Relaxed structures: GaAs/In0.3125Ga0.6875As on In0.3125Ga0.6875As(110)

Each layer is strained to the substrate's lattice, and an alloy is one quasirandom cell.

A superlattice of the two layers (As64Ga54In10), relaxed in r2SCAN:
128
Lattice="8.1841 0 0 0 11.574 0 0 0 32.1662" pbc="T T T"
As 6.129 4.387 0.962
Ga 4.102 5.823 0.987
Ga 8.17 5.825 0.957
As 2.043 10.134 0.958
As 6.137 10.1 0.953
Ga 4.108 11.531 0.971
Ga 8.164 11.536 1.013
As 2.049 4.454 1.064
As 4.091 1.467 2.926
Ga 6.138 2.895 2.931
Ga 2.043 8.685 2.946
As 8.183 1.466 2.961
Ga 2.044 2.898 2.967
As 4.096 7.278 2.964
As 8.177 7.269 2.95
Ga 6.138 8.681 2.958
Ga 0 0.008 4.937
Ga 4.09 0.008 4.915
As 2.046 4.363 4.943
As 6.136 4.363 4.913
Ga 4.091 5.787 4.927
Ga 8.183 5.785 4.921
As 2.044 10.157 4.921
As 6.138 10.163 4.926
As -0.001 1.481 6.902
As 4.091 1.478 6.89
Ga 2.046 2.899 6.914
Ga 6.137 2.9 6.895
As 4.092 7.257 6.903
As 8.182 7.257 6.899
Ga 2.045 8.68 6.894
Ga 6.136 8.682 6.898
Ga 4.092 0.001 8.858
Ga 8.182 0.001 8.86
As 2.046 4.369 8.888
As 6.136 4.367 8.876
Ga 4.092 5.793 8.886
Ga 8.182 5.792 8.885
As 2.045 10.156 8.865
As 6.137 10.154 8.877
As 4.092 1.462 10.837
As 8.183 1.464 10.832
Ga 6.137 2.889 10.849
Ga 2.046 8.695 10.846
Ga 2.046 2.888 10.855
As 0 7.277 10.855
As 4.091 7.277 10.853
Ga 6.137 8.695 10.865
Ga 0 -0.001 12.806
As 2.047 4.39 12.807
As 6.136 4.396 12.801
Ga 0 5.795 12.819
Ga 4.091 5.797 12.816
As 2.045 10.142 12.837
Ga 4.091 11.572 12.818
As 6.139 10.143 12.868
As 4.097 1.555 14.723
As 8.179 1.559 14.696
Ga 2.046 2.946 14.786
Ga 6.138 2.944 14.772
As 4.093 7.21 14.828
As 8.183 7.201 14.838
Ga 2.044 8.62 14.786
Ga 6.139 8.619 14.826
In 4.113 0.027 16.841
In 8.16 0.028 16.802
As 2.054 4.342 16.823
As 6.131 4.31 16.828
Ga 4.109 5.735 16.816
Ga 8.167 5.736 16.844
As 2.045 10.047 16.751
As 6.137 9.965 16.872
As 0.005 1.612 18.873
Ga 2.068 2.964 18.872
Ga 6.125 2.955 18.909
As 4.187 7.091 18.863
As 8.09 7.125 18.887
In 2.064 8.593 18.898
Ga 6.119 8.573 18.886
As 4.096 1.523 18.991
As 2.047 4.458 20.815
As 6.138 4.355 20.946
Ga 4.123 5.773 20.922
Ga 8.152 5.778 20.926
As 6.05 9.988 20.905
In 8.152 11.548 20.906
Ga 4.138 11.553 20.93
As 2.146 10.113 21.018
As 4.205 1.446 22.888
In 2.069 2.944 22.936
Ga 6.121 8.579 22.949
As 8.078 1.532 22.969
Ga 6.121 2.948 22.956
As 0.003 7.194 22.953
As 4.09 7.168 22.965
Ga 2.065 8.599 22.952
As 2.044 10.024 24.927
As 6.121 4.33 24.999
Ga 4.119 5.767 25.007
Ga 8.15 5.77 25.006
As 6.135 9.91 25.021
In 4.127 11.561 25.042
In 8.144 11.561 25.04
As 2.056 4.428 25.087
As 0.005 1.62 27.082
Ga 2.064 2.981 27.076
Ga 6.124 2.964 27.079
As 4.192 7.096 27.062
As 8.082 7.121 27.068
In 2.059 8.586 27.086
Ga 6.121 8.568 27.06
As 4.092 1.534 27.166
As 2.046 4.442 29.039
As 6.05 10.018 29.046
As 6.138 4.325 29.144
Ga 4.127 5.767 29.117
Ga 8.148 5.773 29.11
Ga 4.137 11.57 29.113
In 8.151 11.571 29.125
As 2.144 10.136 29.184
As 4.196 1.374 31.139
In 2.068 2.898 31.139
As 4.091 7.222 31.123
As 0.001 7.255 31.096
Ga 2.064 8.662 31.141
Ga 6.12 8.651 31.106
Ga 6.121 2.902 31.162
As 8.085 1.46 31.263
